Relaxed point defects in KYS2 (R-3m)

Each is one defect in a periodic cell, named by the atoms that it adds and removes. Nearby atoms may have rearranged, and its site needn't be the most stable one. Unless it was free, the lattice is the bulk crystal's, which may come from another functional.

P in place of one S atom (K12PS23Y12, charge +1), relaxed in r2SCAN+rVV10:
48
Lattice="-8.0504 2.324 -7.2666 -2.0126 -8.1338 -7.2666 -10.063 1.162 7.2666" pbc="T T T"
Y -10.058 -3.549 -11.011
P -10.066 -6.253 -9.901
S -12.035 -2.405 -9.446
S -8.087 -2.385 -9.415
S -5.866 -5.756 -9.346
K -12.061 -4.699 -7.288
K -8.034 -4.686 -7.281
K -16.132 -4.615 -7.258
K -14.105 -1.226 -7.293
K -10.107 -1.152 -7.295
K -2.027 -8.096 -7.222
S -4.135 -6.948 -5.152
S -12.203 -0.035 -5.18
S -8.081 -6.962 -5.133
S -18.014 -3.497 -5.125
S -14.071 -3.525 -5.13
S -10.013 -3.418 -5.131
S -6.094 -3.394 -5.112
S -8.048 0.53 -4.462
Y -10.053 -5.787 -3.653
Y -6.077 -5.755 -3.666
Y -13.964 -5.829 -3.642
Y -3.982 -2.373 -3.631
Y -16.068 -2.302 -3.641
Y -12.1 -2.344 -3.646
Y -14.21 1.18 -3.642
Y -10.493 1.205 -3.606
Y -5.606 1.178 -3.589
Y -8.058 -2.281 -3.52
S -8.068 -4.601 -2.153
S -10.161 -1.171 -2.163
S -14.094 -1.127 -2.156
S -12.042 -4.649 -2.149
S -5.931 -1.209 -2.146
S -1.987 -1.173 -2.141
S -16.149 2.345 -2.139
S -12.236 2.412 -2.099
K -10.066 -3.491 -0.002
K -14.051 -3.42 0.026
K -8.037 -0.083 -0.038
K -16.092 0.029 -0.018
K -12.046 -0.021 -0.011
K -4.035 -0.002 -0.006
S -12.052 -2.356 2.131
S -8.08 -2.332 2.141
S -13.966 1.097 2.101
S -10.014 1.139 2.129
Y -10.08 -1.192 3.641
